Relaxed structures from a DFT study of these cases:
- the reaction N-H* + Ru(tmm)(CO)3 → N-Ru(CO)3(tmm·H)* (Ru(tmm)(CO)3 = tricarbonyl(trimethylenemethane)ruthenium) at a full inhibitor layer of acetic acid (bound by AcOH + NH2* → C2H3O2* + NH3; 4.3 per nm²), less one molecule per cell, on amorphous Si3N4 with 4.3 NH2 and 4.3 NH per nm²
- tricarbonyl(trimethylenemethane)ruthenium adsorbed on a full inhibitor layer of acetic acid (bound by AcOH + NH2* → C2H3O2* + NH3; 4.3 per nm²), less one molecule per cell, on amorphous Si3N4 with 4.3 NH2 and 4.3 NH per nm²
- the reaction Ru(tmm)(CO)3 → Ru(tmm)(CO)2* + CO (Ru(tmm)(CO)3 = tricarbonyl(trimethylenemethane)ruthenium) at a full inhibitor layer of acetic acid (bound by AcOH + NH2* → C2H3O2* + NH3; 4.3 per nm²), less one molecule per cell, on amorphous Si3N4 with 4.3 NH2 and 4.3 NH per nm²
- the reaction [C2H3O2]* + Ru(tmm)(CO)3 → [C2H3O2]Ru(tmm)(CO)2* + CO (Ru(tmm)(CO)3 = tricarbonyl(trimethylenemethane)ruthenium) at a full inhibitor layer of acetic acid (bound by AcOH + NH2* → C2H3O2* + NH3; 4.3 per nm²), less one molecule per cell, on amorphous Si3N4 with 4.3 NH2 and 4.3 NH per nm²
- the reaction Ru(tmm)(CO)3 → Ru(tmm)(CO)2* + CO (Ru(tmm)(CO)3 = tricarbonyl(trimethylenemethane)ruthenium) at a full inhibitor layer of acetic acid (bound by AcOH + NH2* → C2H3O2* + NH3; 4.3 per nm²) on amorphous Si3N4 with 4.3 NH2 and 4.3 NH per nm²
- the reaction [C2H3O2]* + Ru(tmm)(CO)3 → [C2H3O2]Ru(tmm)(CO)2* + CO (Ru(tmm)(CO)3 = tricarbonyl(trimethylenemethane)ruthenium) at a full inhibitor layer of acetic acid (bound by AcOH + NH2* → C2H3O2* + NH3; 4.3 per nm²) on amorphous Si3N4 with 4.3 NH2 and 4.3 NH per nm²
- tricarbonyl(trimethylenemethane)ruthenium adsorbed on a full inhibitor layer of acetic acid (bound by AcOH + NH2* → C2H3O2* + NH3; 4.3 per nm²) on amorphous Si3N4 with 4.3 NH2 and 4.3 NH per nm²
- the reaction N-H* + Ru(tmm)(CO)3 → N-Ru(CO)3(tmm·H)* (Ru(tmm)(CO)3 = tricarbonyl(trimethylenemethane)ruthenium) at a full inhibitor layer of acetic acid (bound by AcOH + NH2* → C2H3O2* + NH3; 4.3 per nm²) on amorphous Si3N4 with 4.3 NH2 and 4.3 NH per nm²

They can include metastable forms and reference structures, such as a clean host or a free molecule. Learned potentials proposed many of the starting structures, and made any amorphous part.

A slab (C17H39N41O13RuSi31), relaxed in r2SCAN+rVV10 with the first 39 atoms held:
142
Lattice="10.7284 0 0 0.5929 10.8538 0 0 0 27.5" pbc="T T F"
H 2.188 4.547 6
H 5.754 2.33 6.18
H 10.494 4.261 6.169
H 3.997 7.335 6.398
H 6.981 8.052 6.417
H 3.483 2.948 6.589
H 6.258 10.457 6.727
H 5.228 4.859 6.786
Si 1.007 4.577 6.898
H 1.956 8.568 7.009
H 10.335 1.802 7.178
N 3.734 6.919 7.282
Si 5.192 1.868 7.478
N 3.711 2.662 7.536
N 8.811 6.255 7.483
H 2.967 10.382 7.474
N 5.474 0.144 7.553
H 8.732 0.884 7.605
H 11.187 8.916 7.608
N 0.959 6.191 7.706
Si 7.428 7.49 7.714
N 8.138 0.096 7.828
Si 4.791 5.75 7.882
Si 2.231 7.385 7.867
N 10.335 8.554 8.019
N 1.193 3.546 8.275
Si 10.277 6.88 8.401
N 3.258 10.443 8.433
Si 10.619 2.415 8.501
N 6.178 6.616 8.522
Si 6.697 0.455 8.707
N 6.376 2.136 8.839
Si 2.889 3.427 8.774
Si 9.291 9.658 8.783
Si 8.696 4.95 8.914
N 7.897 8.588 8.904
N 9.094 3.269 8.985
N 3.942 4.813 9.137
N 2.371 7.853 9.543
Si 2.261 0.793 9.617
N 0.539 1.147 9.577
Si 3.483 9.259 9.633
Si 7.492 3.038 9.84
N 9.795 5.962 9.792
N 7.27 4.745 9.883
N 3.08 2.264 9.989
N 4.977 8.625 10.004
Si 6.63 8.921 10.027
Si 6.418 6.201 10.214
N 7.104 10.529 10.34
N 9.645 10.518 10.309
Si 3.932 5.088 10.831
N 3.418 10.556 10.806
Si 10.519 0.262 10.902
Si 1.971 7.065 11.102
N 7.031 7.597 11.091
N 5.011 6.287 11.241
N 2.299 5.332 11.272
N 7.769 2.504 11.481
Si 10.029 5.746 11.456
Si 8.425 10.298 11.504
Si 3.665 2.455 11.602
N 4.66 3.796 11.639
Si 4.715 7.944 11.633
N 0.967 9.682 11.61
N 0.388 7.045 11.747
N 10.503 4.1 11.819
N 4.746 1.26 12.148
N 3.041 7.996 12.136
N 10.462 1.354 12.294
Si 9.416 2.758 12.279
Si 1.436 4.228 12.323
N 8.983 8.835 12.344
Si 4.376 10.712 12.258
Si 10.656 8.561 12.427
Si 6.436 1.711 12.502
N 2.214 2.696 12.548
N 8.716 6.009 12.523
Si 7.946 7.499 12.504
H 4.895 4.102 12.581
N 5.233 9.282 12.615
Si 2.148 9.364 12.839
N 7.292 0.292 12.856
Si 1.279 1.389 13.204
H 8.6 5.399 13.325
N 2.933 10.845 13.3
H 5.903 9.294 13.368
H 7.76 0.219 13.753
O 6.263 2.683 13.86
O 9.064 3.176 13.851
O 1.302 4.948 13.85
O 7.027 7.668 13.886
N 0.876 8.802 13.87
O 3.51 5.147 14.184
C 2.369 5.323 14.562
H 0.952 8.136 14.623
O 0.85 1.786 14.745
C 6.661 6.807 14.862
H 4.625 7.309 14.933
O 5.298 1.001 15.008
C 5.65 2.157 14.961
C 8.957 2.57 15.053
O 7.239 5.768 15.061
O 8.614 1.42 15.191
H 8.951 9.105 15.507
C 5.478 7.314 15.617
H 4.714 3.886 15.707
H 3.048 0.305 15.939
C 1.636 1.858 15.863
C 2.014 5.987 15.856
H 2.523 6.949 15.928
H 9.256 7.326 15.877
H 5.647 8.345 15.931
C 5.457 3.158 16.045
H 10.337 3.816 16.05
H 0.94 6.12 15.953
H 8.669 4.39 16.102
C 9.297 3.502 16.168
H 6.374 3.718 16.221
C 9.292 8.357 16.213
H 1.977 10.607 16.185
O 1.885 2.93 16.35
C 2.093 0.547 16.413
H 5.266 6.67 16.465
H 2.371 5.357 16.672
H 5.11 2.66 16.945
H 9.812 10.846 16.996
H 9.163 3.005 17.126
C 10.274 8.734 17.183
H 2.258 0.646 17.484
C 10.151 10.07 17.675
O 6.116 10.454 17.767
H 10.55 6.695 17.892
C 7.02 9.777 17.95
C 10.563 7.741 18.173
Ru 8.525 8.646 18.306
C 7.57 6.997 18.432
O 7.038 5.984 18.482
H 10.786 10.38 18.497
H 0.484 8.001 19
C 8.588 9.029 20.177
O 8.666 9.267 21.293

A slab (C17H39N41O13RuSi31), relaxed in r2SCAN+rVV10 with the first 39 atoms held:
142
Lattice="10.7284 0 0 0.5929 10.8538 0 0 0 27.5" pbc="T T F"
H 2.188 4.547 6
H 5.754 2.33 6.18
H 10.494 4.261 6.169
H 3.997 7.335 6.398
H 6.981 8.052 6.417
H 3.483 2.948 6.589
H 6.258 10.457 6.727
H 5.228 4.859 6.786
Si 1.007 4.577 6.898
H 1.956 8.568 7.009
H 10.335 1.802 7.178
N 3.734 6.919 7.282
Si 5.192 1.868 7.478
N 3.711 2.662 7.536
N 8.811 6.255 7.483
H 2.967 10.382 7.474
N 5.474 0.144 7.553
H 8.732 0.884 7.605
H 11.187 8.916 7.608
N 0.959 6.191 7.706
Si 7.428 7.49 7.714
N 8.138 0.096 7.828
Si 4.791 5.75 7.882
Si 2.231 7.385 7.867
N 10.335 8.554 8.019
N 1.193 3.546 8.275
Si 10.277 6.88 8.401
N 3.258 10.443 8.433
Si 10.619 2.415 8.501
N 6.178 6.616 8.522
Si 6.697 0.455 8.707
N 6.376 2.136 8.839
Si 2.889 3.427 8.774
Si 9.291 9.658 8.783
Si 8.696 4.95 8.914
N 7.897 8.588 8.904
N 9.094 3.269 8.985
N 3.942 4.813 9.137
N 2.371 7.853 9.543
Si 2.26 0.793 9.618
N 0.537 1.143 9.575
Si 3.485 9.26 9.635
Si 7.493 3.038 9.838
N 9.794 5.965 9.788
N 7.269 4.744 9.879
N 3.083 2.262 9.989
N 4.978 8.627 10.015
Si 6.633 8.918 10.032
Si 6.419 6.199 10.213
N 7.103 10.529 10.344
N 9.643 10.507 10.315
Si 3.933 5.089 10.83
N 3.418 10.559 10.81
Si 10.514 0.262 10.904
Si 1.969 7.066 11.102
N 7.047 7.588 11.082
N 5.012 6.288 11.241
N 2.3 5.334 11.273
Si 10.03 5.748 11.447
N 7.773 2.504 11.476
Si 8.421 10.295 11.514
Si 3.666 2.453 11.605
N 4.66 3.795 11.634
Si 4.707 7.94 11.64
N 0.96 9.688 11.63
N 0.386 7.048 11.746
N 10.508 4.102 11.798
N 3.036 7.994 12.14
N 4.746 1.264 12.174
N 10.46 1.362 12.286
Si 9.419 2.769 12.27
Si 1.433 4.225 12.313
Si 4.378 10.71 12.261
Si 10.651 8.558 12.437
N 8.976 8.833 12.366
Si 6.444 1.717 12.502
N 2.211 2.695 12.543
N 8.711 5.994 12.511
Si 7.943 7.487 12.502
H 4.905 4.098 12.573
N 5.249 9.281 12.605
Si 2.145 9.36 12.85
N 7.296 0.3 12.863
Si 1.277 1.389 13.195
N 2.937 10.841 13.311
H 8.725 5.46 13.374
H 5.809 9.242 13.443
H 7.766 0.224 13.759
O 6.287 2.731 13.831
O 9.101 3.21 13.846
O 1.28 4.926 13.853
O 6.963 7.578 13.856
N 0.878 8.778 13.883
O 3.482 5.176 14.161
C 2.343 5.303 14.565
H 0.987 8.071 14.595
O 0.821 1.727 14.739
C 5.754 2.258 14.993
C 9.022 2.581 15.04
C 6.932 6.832 14.981
O 5.448 1.099 15.143
O 8.618 1.452 15.167
H 4.875 6.477 15.155
O 7.838 6.102 15.304
H 4.783 3.99 15.675
C 5.65 7.01 15.717
C 1.638 1.786 15.835
H 5.373 8.064 15.754
H 7.561 9.948 15.802
H 10.452 3.854 15.945
C 1.995 5.894 15.897
H 8.868 8.645 15.904
C 5.593 3.336 16.009
H 0.936 6.138 15.97
O 2.323 2.749 16.052
H 6.497 3.943 16.073
H 2.613 6.773 16.086
H 2.478 10.574 16.125
C 9.459 3.46 16.164
H 8.791 4.318 16.245
C 8.339 9.463 16.381
C 1.516 0.576 16.695
H 2.234 5.147 16.658
H 5.722 6.593 16.717
H 0.462 0.382 16.904
H 5.332 2.906 16.972
H 9.462 2.895 17.094
C 9.03 10.236 17.361
H 6.85 0.84 17.49
H 2.09 0.692 17.61
H 10.493 8.681 17.743
C 7.633 0.342 18.048
O 4.749 9.324 18.147
C 9.939 9.501 18.185
C 5.878 9.203 18.301
O 8.007 6.004 18.489
C 7.902 7.144 18.498
Ru 7.768 9.054 18.522
H 8.061 0.886 18.881
H 10.414 10.001 19.02
C 7.786 9.242 20.425
O 7.816 9.386 21.559

A slab (C10H33N41O10Si31), relaxed in r2SCAN+rVV10 with the first 39 atoms held:
125
Lattice="10.7284 0 0 0.5929 10.8538 0 0 0 25" pbc="T T F"
H 2.188 4.547 6
H 5.754 2.33 6.18
H 10.494 4.261 6.169
H 3.997 7.335 6.398
H 6.981 8.052 6.418
H 3.483 2.948 6.589
H 6.258 10.457 6.727
H 5.228 4.859 6.786
Si 1.007 4.577 6.898
H 1.956 8.568 7.009
H 10.335 1.802 7.179
N 3.734 6.919 7.282
Si 5.192 1.868 7.478
N 3.711 2.662 7.536
N 8.811 6.255 7.483
H 2.967 10.382 7.474
N 5.474 0.144 7.553
H 8.732 0.884 7.606
H 11.187 8.916 7.608
N 0.959 6.191 7.706
Si 7.428 7.49 7.714
N 8.138 0.096 7.828
Si 4.791 5.75 7.882
Si 2.231 7.385 7.867
N 10.335 8.554 8.019
N 1.193 3.546 8.275
Si 10.277 6.88 8.401
N 3.258 10.443 8.433
Si 10.619 2.415 8.501
N 6.178 6.616 8.522
Si 6.697 0.455 8.707
N 6.376 2.136 8.839
Si 2.889 3.427 8.774
Si 9.291 9.658 8.783
Si 8.696 4.95 8.914
N 7.897 8.588 8.904
N 9.094 3.269 8.985
N 3.942 4.813 9.137
N 2.371 7.853 9.543
Si 2.262 0.794 9.617
N 0.54 1.147 9.575
Si 3.482 9.259 9.635
Si 7.491 3.038 9.842
N 9.795 5.962 9.791
N 7.271 4.746 9.883
N 3.082 2.264 9.989
N 4.976 8.626 10.005
Si 6.628 8.923 10.025
Si 6.416 6.201 10.215
N 7.104 10.53 10.34
N 9.645 10.521 10.309
Si 3.933 5.086 10.831
N 3.418 10.558 10.808
Si 10.519 0.265 10.901
Si 1.975 7.066 11.101
N 7.02 7.602 11.097
N 5.009 6.286 11.241
N 2.301 5.333 11.274
N 7.77 2.503 11.484
Si 10.033 5.747 11.455
Si 8.425 10.299 11.502
Si 3.667 2.454 11.602
N 4.662 3.794 11.637
Si 4.721 7.944 11.636
N 0.966 9.687 11.615
N 0.391 7.046 11.744
N 10.509 4.103 11.824
N 3.042 8.001 12.133
N 4.746 1.258 12.152
N 10.464 1.358 12.29
Si 9.418 2.761 12.281
Si 1.441 4.232 12.329
N 8.986 8.832 12.332
Si 4.373 10.71 12.261
Si 10.657 8.56 12.422
Si 6.437 1.707 12.503
N 2.218 2.699 12.55
N 8.716 6.008 12.515
Si 7.949 7.499 12.5
H 4.901 4.102 12.578
N 5.225 9.279 12.629
Si 2.146 9.363 12.841
N 7.284 0.284 12.858
Si 1.28 1.394 13.199
H 8.614 5.412 13.331
H 5.935 9.313 13.342
N 2.928 10.846 13.303
H 7.768 0.224 13.75
O 6.266 2.683 13.858
O 9.07 3.173 13.855
O 1.313 4.95 13.86
O 7.038 7.666 13.89
N 0.874 8.786 13.871
O 3.519 5.199 14.18
C 2.377 5.341 14.568
H 0.973 8.079 14.584
O 0.852 1.792 14.74
C 6.755 6.83 14.912
O 5.276 1.036 15.044
C 5.645 2.185 14.968
C 8.974 2.537 15.046
O 7.349 5.797 15.098
H 4.734 7.368 15.126
O 8.632 1.387 15.162
H 4.707 3.924 15.686
C 5.633 7.355 15.746
C 1.646 1.844 15.85
C 2.025 5.981 15.877
H 2.523 6.949 15.949
H 2.85 0.135 15.952
C 5.467 3.217 16.027
H 10.351 3.788 16.048
H 0.951 6.092 16.002
H 5.841 8.383 16.049
C 9.323 3.444 16.179
H 6.383 3.789 16.163
H 8.68 4.323 16.153
O 2.01 2.905 16.285
H 1.74 10.664 16.289
C 1.958 0.516 16.457
H 5.472 6.716 16.609
H 2.412 5.346 16.674
H 5.141 2.744 16.947
H 9.22 2.914 17.121
H 2.177 0.64 17.515

A slab (C10H33N41O10Si31), relaxed in r2SCAN+rVV10 with the first 39 atoms held:
125
Lattice="10.7284 0 0 0.5929 10.8538 0 0 0 25" pbc="T T F"
H 2.188 4.547 6
H 5.754 2.33 6.18
H 10.494 4.261 6.169
H 3.997 7.335 6.398
H 6.981 8.052 6.418
H 3.483 2.948 6.589
H 6.258 10.457 6.727
H 5.228 4.859 6.786
Si 1.007 4.577 6.898
H 1.956 8.568 7.009
H 10.335 1.802 7.179
N 3.734 6.919 7.282
Si 5.192 1.868 7.478
N 3.711 2.662 7.536
N 8.811 6.255 7.483
H 2.967 10.382 7.474
N 5.474 0.144 7.553
H 8.732 0.884 7.606
H 11.187 8.916 7.608
N 0.959 6.191 7.706
Si 7.428 7.49 7.714
N 8.138 0.096 7.828
Si 4.791 5.75 7.882
Si 2.231 7.385 7.867
N 10.335 8.554 8.019
N 1.193 3.546 8.275
Si 10.277 6.88 8.401
N 3.258 10.443 8.433
Si 10.619 2.415 8.501
N 6.178 6.616 8.522
Si 6.697 0.455 8.707
N 6.376 2.136 8.839
Si 2.889 3.427 8.774
Si 9.291 9.658 8.783
Si 8.696 4.95 8.914
N 7.897 8.588 8.904
N 9.094 3.269 8.985
N 3.942 4.813 9.137
N 2.371 7.853 9.543
Si 2.259 0.792 9.617
N 0.536 1.145 9.576
Si 3.484 9.259 9.634
Si 7.494 3.038 9.838
N 9.797 5.96 9.79
N 7.269 4.744 9.878
N 3.08 2.263 9.987
N 4.977 8.627 10.013
Si 6.632 8.919 10.031
Si 6.418 6.199 10.213
N 7.102 10.529 10.343
N 9.64 10.512 10.317
Si 3.932 5.091 10.828
N 3.417 10.557 10.807
Si 10.514 0.263 10.905
Si 1.969 7.068 11.104
N 7.043 7.588 11.084
N 5.01 6.29 11.237
N 2.301 5.337 11.274
N 7.776 2.504 11.476
Si 10.032 5.748 11.452
Si 8.418 10.297 11.514
Si 3.666 2.457 11.599
N 4.66 3.798 11.634
Si 4.709 7.941 11.64
N 0.961 9.687 11.622
N 0.385 7.049 11.749
N 10.513 4.108 11.832
N 3.036 7.997 12.141
N 4.748 1.264 12.151
N 10.465 1.36 12.292
Si 9.42 2.765 12.282
Si 1.446 4.234 12.332
Si 4.379 10.713 12.255
Si 10.65 8.562 12.435
N 8.974 8.834 12.363
Si 6.439 1.718 12.491
N 2.218 2.698 12.546
N 8.705 5.991 12.51
Si 7.941 7.488 12.501
H 4.886 4.107 12.577
N 5.248 9.285 12.604
Si 2.144 9.364 12.846
N 7.286 0.299 12.865
Si 1.283 1.394 13.199
N 2.936 10.845 13.304
H 8.756 5.484 13.388
H 5.823 9.253 13.43
H 7.769 0.238 13.756
O 6.285 2.724 13.83
O 9.072 3.171 13.858
O 1.343 4.958 13.861
O 6.952 7.571 13.853
N 0.873 8.794 13.879
O 3.556 5.129 14.207
C 2.414 5.321 14.575
H 0.964 8.098 14.604
O 0.855 1.791 14.741
C 5.674 2.28 14.961
O 5.229 1.164 15.072
C 8.981 2.54 15.052
C 7.068 6.973 15.057
O 8.626 1.394 15.177
O 8.045 6.345 15.386
H 5.028 6.595 15.413
H 6.094 4.245 15.736
C 1.655 1.862 15.845
H 2.805 0.118 15.933
C 2.07 6.007 15.862
H 2.578 6.973 15.897
C 5.838 7.164 15.883
H 5.546 8.216 15.888
C 5.627 3.314 16.041
H 10.335 3.859 16.003
H 0.996 6.136 15.983
C 9.338 3.452 16.178
H 8.65 4.298 16.198
O 2.032 2.928 16.256
H 4.581 3.485 16.304
H 1.707 10.715 16.369
C 1.956 0.543 16.475
H 2.452 5.399 16.682
H 6.131 2.907 16.919
H 6.005 6.807 16.895
H 9.307 2.908 17.119
H 2.236 0.687 17.516

A slab (C16H39N41O12RuSi31), relaxed in r2SCAN+rVV10 with the first 39 atoms held:
140
Lattice="10.7284 0 0 0.5929 10.8538 0 0 0 27.5" pbc="T T F"
H 2.188 4.547 6
H 5.754 2.33 6.18
H 10.494 4.261 6.169
H 3.997 7.335 6.398
H 6.981 8.052 6.417
H 3.483 2.948 6.589
H 6.258 10.457 6.727
H 5.228 4.859 6.786
Si 1.007 4.577 6.898
H 1.956 8.568 7.009
H 10.335 1.802 7.178
N 3.734 6.919 7.282
Si 5.192 1.868 7.478
N 3.711 2.662 7.536
N 8.811 6.255 7.483
H 2.967 10.382 7.474
N 5.474 0.144 7.553
H 8.732 0.884 7.605
H 11.187 8.916 7.608
N 0.959 6.191 7.706
Si 7.428 7.49 7.714
N 8.138 0.096 7.828
Si 4.791 5.75 7.882
Si 2.231 7.385 7.867
N 10.335 8.554 8.019
N 1.193 3.546 8.275
Si 10.277 6.88 8.401
N 3.258 10.443 8.433
Si 10.619 2.415 8.501
N 6.178 6.616 8.522
Si 6.697 0.455 8.707
N 6.376 2.136 8.839
Si 2.889 3.427 8.774
Si 9.291 9.658 8.783
Si 8.696 4.95 8.914
N 7.897 8.588 8.904
N 9.094 3.269 8.985
N 3.942 4.813 9.137
N 2.371 7.853 9.543
Si 2.245 0.787 9.619
N 0.524 1.14 9.588
Si 3.48 9.261 9.635
Si 7.494 3.039 9.84
N 9.804 5.959 9.795
N 7.27 4.746 9.877
N 3.072 2.252 9.974
N 4.97 8.629 10.02
Si 6.627 8.918 10.025
Si 6.418 6.2 10.211
N 7.107 10.524 10.335
N 9.652 10.488 10.324
Si 3.945 5.08 10.828
N 3.387 10.548 10.815
Si 10.507 0.267 10.933
Si 1.975 7.058 11.106
N 7.041 7.591 11.074
N 5.013 6.287 11.247
N 2.312 5.33 11.271
N 7.784 2.513 11.477
Si 10.041 5.742 11.461
Si 8.418 10.282 11.51
Si 3.675 2.442 11.575
N 4.696 3.767 11.575
Si 4.709 7.941 11.648
N 0.926 9.701 11.719
N 0.396 7.044 11.767
N 10.538 4.116 11.852
N 4.746 1.244 12.119
N 3.027 7.989 12.16
N 10.463 1.37 12.316
Si 9.426 2.778 12.298
Si 1.473 4.225 12.341
Si 4.366 10.706 12.261
N 8.963 8.817 12.377
Si 6.433 1.715 12.476
N 2.228 2.676 12.528
H 4.939 4.058 12.519
N 8.719 5.994 12.515
Si 7.927 7.47 12.498
Si 10.631 8.537 12.467
N 5.232 9.28 12.62
N 7.289 0.302 12.836
Si 2.142 9.349 12.887
Si 1.29 1.392 13.22
H 8.61 5.39 13.324
N 2.927 10.829 13.319
H 5.857 9.287 13.413
H 7.737 0.239 13.742
O 6.259 2.716 13.814
O 6.919 7.568 13.817
O 9.094 3.242 13.857
O 1.503 4.913 13.898
O 3.747 4.823 13.992
N 0.885 8.664 13.973
H 1.122 7.744 14.336
C 2.683 5.056 14.528
O 0.898 1.784 14.769
O 5.199 1.077 14.926
C 5.64 2.202 14.912
C 6.67 6.76 14.861
C 8.896 2.629 15.049
O 8.47 1.505 15.14
O 7.276 5.733 15.051
H 4.677 7.401 15.107
C 8.667 9.517 15.544
O 7.538 9.763 15.523
C 5.574 7.295 15.719
H 5.838 4.148 15.801
H 10.839 6.279 15.768
H 2.653 6.701 15.786
H 3.381 0.558 15.89
C 1.74 1.87 15.856
C 2.6 5.617 15.9
H 2.418 10.577 16.034
C 5.592 3.128 16.079
H 10.272 3.833 16.108
H 8.604 4.402 16.142
H 5.845 8.29 16.072
Ru 10.395 9.094 16.1
C 9.231 3.515 16.194
C 2.381 0.609 16.328
H 9.132 6.539 16.347
O 1.906 2.939 16.379
H 1.689 5.347 16.417
C 10.158 6.877 16.357
H 4.605 3.06 16.537
H 3.465 5.293 16.47
H 5.386 6.626 16.553
H 6.322 2.766 16.808
C 10.737 10.813 16.751
H 9.082 2.987 17.13
H 2.021 7.698 17.108
H 2.481 0.669 17.41
O 10.3 0.881 17.428
C 10.6 7.602 17.506
C 1.168 8.199 17.531
H 8.55 8.188 17.957
C 9.587 8.502 18.002
H 1.392 8.862 18.358
H 9.834 9.164 18.824

A slab (C10H33N41O10Si31), relaxed in r2SCAN+rVV10 with the first 39 atoms held:
125
Lattice="10.7284 0 0 0.5929 10.8538 0 0 0 25" pbc="T T F"
H 2.188 4.547 6
H 5.754 2.33 6.18
H 10.494 4.261 6.169
H 3.997 7.335 6.398
H 6.981 8.052 6.418
H 3.483 2.948 6.589
H 6.258 10.457 6.727
H 5.228 4.859 6.786
Si 1.007 4.577 6.898
H 1.956 8.568 7.009
H 10.335 1.802 7.179
N 3.734 6.919 7.282
Si 5.192 1.868 7.478
N 3.711 2.662 7.536
N 8.811 6.255 7.483
H 2.967 10.382 7.474
N 5.474 0.144 7.553
H 8.732 0.884 7.606
H 11.187 8.916 7.608
N 0.959 6.191 7.706
Si 7.428 7.49 7.714
N 8.138 0.096 7.828
Si 4.791 5.75 7.882
Si 2.231 7.385 7.867
N 10.335 8.554 8.019
N 1.193 3.546 8.275
Si 10.277 6.88 8.401
N 3.258 10.443 8.433
Si 10.619 2.415 8.501
N 6.178 6.616 8.522
Si 6.697 0.455 8.707
N 6.376 2.136 8.839
Si 2.889 3.427 8.774
Si 9.291 9.658 8.783
Si 8.696 4.95 8.914
N 7.897 8.588 8.904
N 9.094 3.269 8.985
N 3.942 4.813 9.137
N 2.371 7.853 9.543
Si 2.261 0.793 9.617
N 0.538 1.143 9.573
Si 3.484 9.259 9.635
Si 7.493 3.038 9.838
N 9.795 5.962 9.791
N 7.269 4.744 9.879
N 3.082 2.263 9.989
N 4.978 8.629 10.012
Si 6.633 8.92 10.031
Si 6.419 6.2 10.213
N 7.105 10.53 10.343
N 9.642 10.509 10.315
Si 3.931 5.091 10.829
N 3.417 10.558 10.809
Si 10.515 0.261 10.901
Si 1.968 7.067 11.103
N 7.042 7.59 11.085
N 5.011 6.289 11.237
N 2.298 5.335 11.272
N 7.774 2.502 11.476
Si 10.029 5.747 11.452
Si 8.421 10.296 11.514
Si 3.669 2.456 11.603
N 4.661 3.798 11.633
Si 4.71 7.942 11.637
N 0.961 9.687 11.624
N 0.385 7.047 11.749
N 10.508 4.104 11.819
N 3.037 7.998 12.136
N 4.749 1.264 12.161
N 10.465 1.36 12.283
Si 9.417 2.762 12.276
Si 1.438 4.23 12.323
Si 4.381 10.713 12.259
Si 10.652 8.56 12.436
N 8.976 8.833 12.363
Si 6.443 1.718 12.502
N 2.216 2.698 12.544
N 8.706 5.995 12.514
Si 7.941 7.489 12.503
H 4.918 4.104 12.568
N 5.25 9.283 12.604
Si 2.147 9.363 12.843
N 7.299 0.303 12.863
Si 1.281 1.392 13.191
N 2.937 10.843 13.308
H 8.707 5.456 13.374
H 5.801 9.241 13.447
H 7.734 0.199 13.772
O 6.28 2.728 13.83
O 9.081 3.169 13.854
O 1.309 4.932 13.862
O 6.973 7.595 13.866
N 0.881 8.785 13.879
O 3.509 5.253 14.17
C 2.366 5.34 14.57
H 0.988 8.084 14.597
O 0.824 1.739 14.734
C 5.706 2.25 14.975
C 6.966 6.907 15.026
O 5.356 1.102 15.094
C 9.013 2.557 15.059
O 8.607 1.433 15.216
O 7.82 6.107 15.323
H 4.876 7.076 15.283
H 4.862 4.063 15.644
C 1.622 1.775 15.841
H 10.456 3.848 15.916
C 1.996 5.908 15.907
C 5.782 7.269 15.862
C 5.571 3.316 16.009
H 0.938 6.16 15.964
O 2.281 2.744 16.106
H 2.616 6.777 16.126
H 5.812 8.336 16.092
H 2.548 10.572 16.07
C 9.466 3.463 16.158
H 6.526 3.821 16.152
H 8.8 4.324 16.217
C 1.517 0.53 16.655
H 2.211 5.142 16.654
H 0.466 0.28 16.808
H 5.774 6.685 16.778
H 5.209 2.882 16.936
H 9.478 2.923 17.102
H 2.044 0.643 17.598
